Relaxed surfaces of BaSr7Tc4Ti4O24 (Pmmm)

Miller indices refer to the conventional cell with roughly a = 11.2 Å, b = 11.2 Å, c = 3.9 Å. A slab's termination, or an adsorbate's site, needn't be the most stable one. Unless it was free, the lattice is the bulk crystal's, which may come from another functional.

A (110) slab (4 Ba, 96 O, 28 Sr, 16 Tc and 16 Ti atoms), relaxed in r2SCAN with the first 80 atoms held:
160
Lattice="7.8763 0 0 0 15.7786 0 0 0 29.6823" pbc="T T F"
O 0 1.942 11.905
O 3.938 1.942 11.905
Sr 1.969 3.876 11.905
Sr 5.907 3.876 11.905
O 0 5.894 11.904
O 3.938 5.894 11.904
Sr 1.969 7.872 11.896
Sr 5.907 7.872 11.896
O 0 9.849 11.888
O 3.938 9.849 11.888
Sr 1.969 11.868 11.887
Sr 5.907 11.868 11.887
O 0 13.801 11.886
O 3.938 13.801 11.886
Sr 1.969 15.761 11.896
Sr 5.907 15.761 11.896
O 1.969 9.818 13.847
O 5.907 9.818 13.847
O 0 11.847 13.816
O 3.938 11.847 13.816
Ti 0 13.816 13.837
O 1.969 13.837 13.816
Ti 3.938 13.816 13.837
O 5.907 13.837 13.816
Ti 0 1.947 13.865
O 1.969 1.937 13.855
Ti 3.938 1.947 13.865
O 5.907 1.937 13.855
O 0 3.89 13.872
O 3.938 3.89 13.872
Tc 0 5.882 13.881
O 1.969 5.87 13.893
Tc 3.938 5.882 13.881
O 5.907 5.87 13.893
O 0 7.859 13.873
O 3.938 7.859 13.873
Tc 0 9.834 13.862
Tc 3.938 9.834 13.862
O 0 15.766 13.856
O 3.938 15.766 13.856
O 0 1.95 15.808
O 3.938 1.95 15.808
Sr 1.969 3.918 15.841
Sr 5.907 3.918 15.841
Ba 1.969 11.808 15.841
Ba 5.907 11.808 15.841
O 0 13.832 15.806
O 3.938 13.832 15.806
Sr 1.969 15.762 15.789
Sr 5.907 15.762 15.789
O 0 5.887 15.873
O 3.938 5.887 15.873
Sr 1.969 7.853 15.892
Sr 5.907 7.853 15.892
O 0 9.783 15.875
O 3.938 9.783 15.875
Tc 0 1.955 17.8
O 1.969 1.966 17.788
Tc 3.938 1.955 17.8
O 5.907 1.966 17.788
O 0 3.946 17.809
O 3.938 3.946 17.809
Ti 0 5.89 17.817
O 1.969 5.899 17.826
Ti 3.938 5.89 17.817
O 5.907 5.899 17.826
O 0 7.849 17.825
O 3.938 7.849 17.825
Ti 0 9.8 17.844
Ti 3.938 9.8 17.844
Tc 0 13.781 17.819
O 1.969 13.797 17.834
Tc 3.938 13.781 17.819
O 5.907 13.797 17.834
O 0 15.756 17.808
O 3.938 15.756 17.808
O 1.969 9.779 17.865
O 5.907 9.779 17.865
O 0 11.768 17.865
O 3.938 11.768 17.865
O 0 5.965 7.878
O 3.938 5.965 7.878
O 0 9.896 7.884
O 3.938 9.896 7.884
O 0 1.846 7.97
O 3.938 1.846 7.97
Ba 1.969 3.919 7.956
Ba 5.907 3.919 7.956
O 0 13.822 7.97
O 3.938 13.822 7.97
Sr 1.969 7.902 8.146
Sr 5.907 7.902 8.146
Sr 1.969 11.836 8.156
Sr 5.907 11.836 8.156
Sr 1.969 15.746 8.192
Sr 5.907 15.746 8.192
Ti 0 1.932 9.883
O 1.969 1.924 9.933
Ti 3.938 1.932 9.883
O 5.907 1.924 9.933
O 0 3.891 9.881
O 3.938 3.891 9.881
Tc 0 5.896 9.88
O 1.969 5.908 9.894
Tc 3.938 5.896 9.88
O 5.907 5.908 9.894
O 0 7.883 9.889
O 3.938 7.883 9.889
Tc 0 9.871 9.875
O 1.969 9.874 9.881
Tc 3.938 9.871 9.875
O 5.907 9.874 9.881
O 0 11.859 9.902
O 3.938 11.859 9.902
Ti 0 13.807 9.872
O 1.969 13.8 9.917
Ti 3.938 13.807 9.872
O 5.907 13.8 9.917
O 0 15.755 9.947
O 3.938 15.755 9.947
O 0 1.971 19.802
O 3.938 1.971 19.802
O 0 5.888 19.783
O 3.938 5.888 19.783
O 0 9.801 19.799
O 3.938 9.801 19.799
O 0 13.765 19.815
O 3.938 13.765 19.815
Sr 1.969 3.95 19.913
Sr 5.907 3.95 19.913
Sr 1.969 7.848 19.902
Sr 5.907 7.848 19.902
Sr 1.969 11.756 19.931
Sr 5.907 11.756 19.931
Sr 1.969 15.743 19.953
Sr 5.907 15.743 19.953
Ti 0 5.899 21.617
Ti 3.938 5.899 21.617
Ti 0 9.794 21.63
Ti 3.938 9.794 21.63
Tc 0 1.963 21.69
O 1.969 1.964 21.739
Tc 3.938 1.963 21.69
O 5.907 1.964 21.739
O 0 3.963 21.71
O 3.938 3.963 21.71
O 1.969 5.904 21.687
O 5.907 5.904 21.687
O 0 7.851 21.707
O 3.938 7.851 21.707
O 1.969 9.801 21.705
O 5.907 9.801 21.705
O 0 11.746 21.708
O 3.938 11.746 21.708
Tc 0 13.746 21.7
Tc 3.938 13.746 21.7
O 0 15.747 21.726
O 3.938 15.747 21.726
O 1.969 13.747 21.752
O 5.907 13.747 21.752

A (110) slab (4 Ba, 96 O, 28 Sr, 16 Tc and 16 Ti atoms), relaxed in r2SCAN with the first 80 atoms held:
160
Lattice="7.8763 0 0 0 15.7786 0 0 0 29.6679" pbc="T T F"
O 0 5.96 11.819
O 3.938 5.96 11.819
Sr 1.969 7.89 11.803
Sr 5.907 7.89 11.803
O 0 9.857 11.822
O 3.938 9.857 11.822
O 0 1.911 11.889
O 3.938 1.911 11.889
Ba 1.969 3.936 11.854
Ba 5.907 3.936 11.854
Sr 1.969 11.825 11.854
Sr 5.907 11.825 11.854
O 0 13.793 11.886
O 3.938 13.793 11.886
Sr 1.969 15.76 11.905
Sr 5.907 15.76 11.905
Tc 0 5.91 13.832
O 1.969 5.925 13.848
Tc 3.938 5.91 13.832
O 5.907 5.925 13.848
O 0 7.885 13.821
O 3.938 7.885 13.821
Tc 0 9.862 13.813
O 1.969 9.873 13.802
Tc 3.938 9.862 13.813
O 5.907 9.873 13.802
O 0 11.853 13.822
O 3.938 11.853 13.822
Ti 0 13.797 13.83
O 1.969 13.806 13.84
Ti 3.938 13.797 13.83
O 5.907 13.806 13.84
O 0 15.756 13.839
O 3.938 15.756 13.839
Ti 0 1.928 13.858
O 1.969 1.907 13.879
Ti 3.938 1.928 13.858
O 5.907 1.907 13.879
O 0 3.897 13.879
O 3.938 3.897 13.879
O 0 1.942 15.808
O 3.938 1.942 15.808
Sr 1.969 3.876 15.808
Sr 5.907 3.876 15.808
O 0 5.894 15.807
O 3.938 5.894 15.807
Sr 1.969 7.872 15.799
Sr 5.907 7.872 15.799
O 0 9.849 15.79
O 3.938 9.849 15.79
Sr 1.969 11.868 15.789
Sr 5.907 11.868 15.789
O 0 13.801 15.789
O 3.938 13.801 15.789
Sr 1.969 15.761 15.799
Sr 5.907 15.761 15.799
O 1.969 9.818 17.75
O 5.907 9.818 17.75
O 0 11.847 17.719
O 3.938 11.847 17.719
Ti 0 13.816 17.74
O 1.969 13.837 17.719
Ti 3.938 13.816 17.74
O 5.907 13.837 17.719
Ti 0 1.947 17.767
O 1.969 1.937 17.758
Ti 3.938 1.947 17.767
O 5.907 1.937 17.758
O 0 3.89 17.775
O 3.938 3.89 17.775
Tc 0 5.882 17.784
O 1.969 5.87 17.796
Tc 3.938 5.882 17.784
O 5.907 5.87 17.796
O 0 7.859 17.776
O 3.938 7.859 17.776
Tc 0 9.834 17.765
Tc 3.938 9.834 17.765
O 0 15.766 17.759
O 3.938 15.766 17.759
O 0 1.966 7.824
O 3.938 1.966 7.824
O 0 13.765 7.846
O 3.938 13.765 7.846
O 0 5.961 7.885
O 3.938 5.961 7.885
O 0 9.866 7.912
O 3.938 9.866 7.912
Sr 1.969 3.938 8.085
Sr 5.907 3.938 8.085
Sr 1.969 7.912 8.103
Sr 5.907 7.912 8.103
Sr 1.969 11.823 8.108
Sr 5.907 11.823 8.108
Sr 1.969 15.753 8.084
Sr 5.907 15.753 8.084
O 1.969 1.945 9.81
O 5.907 1.945 9.81
Tc 0 1.956 9.815
Tc 3.938 1.956 9.815
O 0 3.967 9.781
O 3.938 3.967 9.781
Ti 0 5.944 9.774
Ti 3.938 5.944 9.774
O 1.969 5.962 9.808
O 5.907 5.962 9.808
O 0 7.898 9.844
O 3.938 7.898 9.844
Ti 0 9.856 9.818
Ti 3.938 9.856 9.818
Tc 0 13.788 9.843
Tc 3.938 13.788 9.843
O 0 15.763 9.828
O 3.938 15.763 9.828
O 1.969 9.845 9.853
O 5.907 9.845 9.853
O 0 11.805 9.869
O 3.938 11.805 9.869
O 1.969 13.78 9.859
O 5.907 13.78 9.859
O 0 1.944 19.733
O 3.938 1.944 19.733
O 0 13.838 19.739
O 3.938 13.838 19.739
O 0 5.885 19.769
O 3.938 5.885 19.769
O 0 9.791 19.781
O 3.938 9.791 19.781
Ba 1.969 11.811 19.827
Ba 5.907 11.811 19.827
Sr 1.969 15.761 19.826
Sr 5.907 15.761 19.826
Sr 1.969 3.918 19.873
Sr 5.907 3.918 19.873
Sr 1.969 7.85 19.929
Sr 5.907 7.85 19.929
Tc 0 1.95 21.633
Tc 3.938 1.95 21.633
Ti 0 5.886 21.594
Ti 3.938 5.886 21.594
Ti 0 9.801 21.623
Ti 3.938 9.801 21.623
O 1.969 1.96 21.669
O 5.907 1.96 21.669
O 0 3.943 21.658
O 3.938 3.943 21.658
O 1.969 5.891 21.675
O 5.907 5.891 21.675
O 0 7.842 21.679
O 3.938 7.842 21.679
O 1.969 9.776 21.729
O 5.907 9.776 21.729
O 0 11.773 21.732
O 3.938 11.773 21.732
Tc 0 13.787 21.658
O 1.969 13.806 21.721
Tc 3.938 13.787 21.658
O 5.907 13.806 21.721
O 0 15.761 21.683
O 3.938 15.761 21.683

A (111) slab (4 Ba, 96 O, 28 Sr, 16 Tc and 16 Ti atoms), relaxed in r2SCAN with the first 60 atoms held:
160
Lattice="11.8201 0 0 1.3121 11.7706 0 0 0 29.0521" pbc="T T F"
O 1.318 1.207 12.325
O 5.895 2.666 12.314
Ti 11.828 2.664 12.322
O 10.528 4.109 12.318
O 3.286 5.537 12.297
Tc 9.196 5.589 12.314
O 7.885 7.069 12.318
Tc 6.577 8.549 12.322
O 12.45 8.553 12.31
O 5.267 10.078 12.343
Ti 3.942 11.534 12.334
O 9.852 11.525 12.331
O 3.941 0.915 13.205
Sr 8.54 2.371 13.201
O 1.318 3.828 13.197
Sr 5.885 5.276 13.178
O 10.507 6.777 13.197
Ba 3.286 8.257 13.201
O 7.885 9.737 13.205
Sr 12.507 11.237 13.224
O 6.551 0.634 14.083
Ti 5.252 2.079 14.08
O 11.184 2.077 14.088
O 3.941 3.535 14.076
Ti 2.63 4.979 14.068
O 8.54 4.988 14.071
O 1.305 6.435 14.058
O 5.941 7.961 14.091
Tc 11.815 7.965 14.079
O 10.507 9.444 14.084
Tc 9.196 10.924 14.088
O 3.286 10.977 14.105
O 6.551 3.235 14.948
O 3.955 6.14 14.947
O 9.216 0.337 14.977
Sr 1.974 1.786 14.963
Sr 11.195 4.684 14.958
Sr 8.54 7.671 14.963
O 1.305 9.202 14.978
Sr 5.885 10.657 14.967
O 0.006 0.036 15.849
O 4.583 1.495 15.838
Ti 10.516 1.492 15.845
O 9.216 2.938 15.842
O 1.974 4.365 15.82
Tc 7.884 4.418 15.838
O 6.573 5.898 15.841
Tc 5.264 7.377 15.846
O 11.138 7.381 15.834
O 3.955 8.907 15.867
Ti 2.63 10.363 15.857
O 8.54 10.354 15.855
Sr 7.228 1.2 16.724
O 11.826 2.656 16.72
Sr 4.573 4.105 16.701
O 9.195 5.605 16.721
Ba 1.974 7.085 16.724
O 6.573 8.565 16.728
Sr 11.195 10.066 16.747
O 3.941 11.514 16.729
O 6.69 8.586 7.831
O 9.249 5.576 7.959
O 11.899 2.637 8.149
O 3.907 11.687 8.066
Sr 7.202 1.178 8.29
Sr 4.64 4.158 8.273
Sr 1.949 7.048 8.289
Sr 11.126 9.994 8.285
O 2.834 2.58 8.627
O 9.709 0.797 8.694
O 11.984 5.344 8.661
O 1.81 9.634 8.681
O 6.613 11.341 8.656
O 7.128 3.777 8.758
O 4.581 6.641 8.752
Tc 10.427 6.643 8.811
O 9.255 8.282 8.762
Tc 7.776 9.644 8.792
Ti 3.79 0.864 8.903
Ti 1.234 3.694 8.914
Sr 7.188 6.424 9.333
Ba 4.522 9.432 9.32
Sr 0.553 0.518 9.425
Sr 9.832 3.424 9.366
O 5.308 2.11 9.569
O 2.678 5.071 9.561
O 11.836 7.95 9.645
O 9.179 10.918 9.672
Tc 9.206 0.334 10.536
Ti 6.622 3.304 10.511
Ti 4.011 6.212 10.502
O 2.647 7.644 10.53
Tc 1.325 9.153 10.529
O 11.815 10.613 10.547
O 3.341 0.442 10.615
O 7.885 1.816 10.564
O 0.795 3.323 10.636
O 5.266 4.714 10.582
O 10.017 6.252 10.619
O 7.293 9.262 10.592
O 10.569 1.537 11.369
O 7.899 4.441 11.369
O 5.294 7.353 11.381
O 2.654 10.396 11.39
Sr 5.891 0.06 11.483
Sr 3.324 2.992 11.502
Sr 0.706 5.87 11.488
Sr 9.852 8.835 11.482
Ti 3.95 0.944 17.527
O 9.905 0.961 17.572
O 2.624 2.335 17.573
Ti 1.334 3.84 17.586
O 7.296 3.894 17.644
O 11.823 5.241 17.646
Tc 10.532 6.789 17.62
O 4.651 6.857 17.633
O 2.029 9.809 17.566
Tc 7.899 9.786 17.605
O 6.552 11.247 17.588
O 9.155 8.23 17.695
Sr 0.537 0.509 18.323
Sr 7.096 6.47 18.258
Sr 4.421 9.402 18.337
O 5.227 2.122 18.379
Sr 9.83 3.386 18.43
O 2.72 4.945 18.399
O 11.808 8.054 18.408
O 9.238 10.975 18.354
O 7.83 1.805 19.221
O 5.375 4.728 19.299
O 11.81 10.629 19.279
O 3.37 0.356 19.433
O 0.823 3.142 19.45
O 2.578 7.65 19.379
Tc 6.548 3.201 19.465
Tc 3.928 6.167 19.462
O 9.968 6.218 19.549
Ti 9.252 0.261 19.553
Ti 1.243 9.049 19.557
O 7.308 9.405 19.569
Sr 6.047 0.143 20.138
O 10.556 1.526 20.224
Sr 3.388 3.029 20.154
Sr 9.969 9.027 20.19
O 2.698 10.38 20.163
O 5.199 7.429 20.349
O 7.989 4.21 20.467
Ba 0.749 5.868 20.775
Tc 8.645 5.852 20.794
O 5.749 2.51 20.923
Ti 3.893 11.441 20.893
O 9.651 11.361 20.899
Ti 12.028 2.333 21.011
O 3.234 5.343 20.978
O 12.247 8.487 20.99
Tc 6.332 8.687 21.015
O 7.815 7.409 21.334
O 5.383 10.37 21.428
O 1.755 1.245 21.462
O 11.749 3.689 21.986

A (100) slab (2 Ba, 48 O, 14 Sr, 8 Tc and 8 Ti atoms, net moment 0.2 μB), relaxed in r2SCAN with the first 32 atoms held:
80
Lattice="7.8763 0 0 3.9381 11.1447 0 0 0 26.9696" pbc="T T F"
Sr 1.969 0 12.027
Sr 5.907 0 12.027
O 1.969 2.805 12.027
Ti 3.938 2.791 12.027
O 5.907 2.805 12.027
Ti 7.876 2.791 12.027
Sr 1.969 5.572 12.027
Sr 5.907 5.572 12.027
O 5.907 8.34 12.027
O 9.845 8.34 12.027
Ti 3.938 8.353 12.027
Ti 7.876 8.353 12.027
O 3.938 1.413 13.398
O 7.876 1.413 13.398
O 3.938 4.181 13.408
O 7.876 4.181 13.408
O 3.938 6.963 13.408
O 7.876 6.963 13.408
O 3.938 9.732 13.398
O 7.876 9.732 13.398
O 1.969 5.572 14.746
O 5.907 5.572 14.746
Tc 0 0 14.801
O 1.969 0 14.784
Tc 3.938 0 14.801
O 5.907 0 14.784
Sr 1.969 2.816 14.777
Sr 5.907 2.816 14.777
Ti 3.938 5.572 14.775
Ti 7.876 5.572 14.775
Sr 5.907 8.329 14.777
Sr 9.845 8.329 14.777
O 3.938 3.983 8.191
O 7.876 4.02 8.175
O 1.983 0.018 9.031
O 5.894 0.018 9.031
Tc 7.876 0.021 9.087
Sr 1.951 2.804 9.193
Sr 5.925 2.804 9.193
O 5.905 5.791 9.152
O 9.848 5.791 9.152
Tc 7.876 11.128 9.166
Ti 3.938 5.37 9.265
Ti 7.876 5.388 9.261
Sr 5.885 8.354 9.523
Sr 9.868 8.354 9.523
O 3.938 1.633 10.463
O 7.876 1.62 10.491
O 3.938 7.148 10.472
O 7.876 7.188 10.456
O 3.938 9.79 10.69
O 7.876 9.83 10.672
O 3.938 4.382 10.781
O 7.876 4.389 10.773
O 3.938 1.539 16.022
O 7.876 1.537 16.024
O 3.938 7.022 16.066
O 7.876 7.031 16.055
O 3.938 4.236 16.189
O 7.876 4.24 16.191
O 3.938 9.741 16.185
O 7.876 9.757 16.173
O 5.886 8.45 17.538
O 9.867 8.45 17.538
Tc 3.938 2.613 17.562
Tc 7.876 2.608 17.564
O 1.969 2.757 17.582
O 5.907 2.757 17.582
Ba 5.916 5.621 17.569
Ba 9.837 5.621 17.569
Tc 3.938 8.441 17.686
Tc 7.876 8.438 17.693
Sr 1.978 0.003 18.28
Sr 5.898 0.003 18.28
O 7.876 6.95 18.698
O 3.938 6.987 18.689
O 3.938 9.787 18.871
O 7.876 9.773 18.892
O 7.876 1.45 18.952
O 3.938 1.459 18.956

A (010) slab (2 Ba, 48 O, 14 Sr, 8 Tc and 8 Ti atoms, net moment 0.8 μB), relaxed in r2SCAN with the first 32 atoms held:
80
Lattice="7.8763 0 0 3.9381 11.1696 0 0 0 26.9447" pbc="T T F"
Tc 0 0 12.091
O 1.969 0 12.069
Tc 3.938 0 12.091
O 5.907 0 12.069
Sr 1.969 2.835 12.129
Sr 5.907 2.835 12.129
O 1.969 5.585 12.118
Ti 3.938 5.585 12.105
O 5.907 5.585 12.118
Ti 7.876 5.585 12.105
Sr 5.907 8.334 12.129
Sr 9.845 8.334 12.129
O 3.938 1.458 13.48
O 7.876 1.458 13.48
O 3.938 4.204 13.495
O 7.876 4.204 13.495
O 3.938 6.966 13.495
O 7.876 6.966 13.495
O 3.938 9.712 13.48
O 7.876 9.712 13.48
Ba 1.969 0 14.886
Ba 5.907 0 14.886
Ti 3.938 2.837 14.886
Ti 7.876 2.837 14.886
O 1.969 2.866 14.886
O 5.907 2.866 14.886
Sr 1.969 5.585 14.886
Sr 5.907 5.585 14.886
Ti 3.938 8.333 14.886
O 5.907 8.303 14.886
Ti 7.876 8.333 14.886
O 9.845 8.303 14.886
O 3.938 1.62 8.009
O 7.876 1.613 8.039
O 3.938 9.934 8.158
O 7.876 9.926 8.152
O 3.938 4.513 8.304
O 7.876 4.489 8.333
Sr 2.002 0.235 8.908
Sr 5.874 0.235 8.908
Tc 3.938 2.948 9.195
Tc 7.876 2.93 9.199
O 5.89 8.294 9.294
O 9.863 8.294 9.294
Tc 7.876 8.548 9.328
Tc 3.938 8.568 9.317
O 1.946 2.926 9.365
O 5.93 2.926 9.365
Sr 1.98 5.591 9.472
Sr 5.897 5.591 9.472
O 3.938 1.338 10.641
O 7.876 1.345 10.636
O 3.938 6.838 10.638
O 7.876 6.826 10.639
O 3.938 4.077 10.902
O 7.876 4.066 10.895
O 3.938 9.546 10.924
O 7.876 9.541 10.928
O 3.938 6.775 16.143
O 7.876 6.783 16.137
O 3.938 1.427 16.316
O 7.876 1.446 16.28
O 3.938 4.032 16.429
O 7.876 4.056 16.422
O 3.938 9.538 16.414
O 7.876 9.535 16.438
Sr 1.953 2.826 17.391
Sr 5.924 2.826 17.391
Ti 3.938 5.785 17.66
Ti 7.876 5.799 17.658
Sr 5.893 8.38 17.737
Sr 9.86 8.38 17.737
Tc 3.938 0.009 17.777
O 1.967 5.373 17.786
O 5.909 5.373 17.786
Tc 3.938 11.16 17.847
O 5.919 11.154 17.922
O 9.833 11.154 17.922
O 3.938 7.164 18.736
O 7.876 7.191 18.724
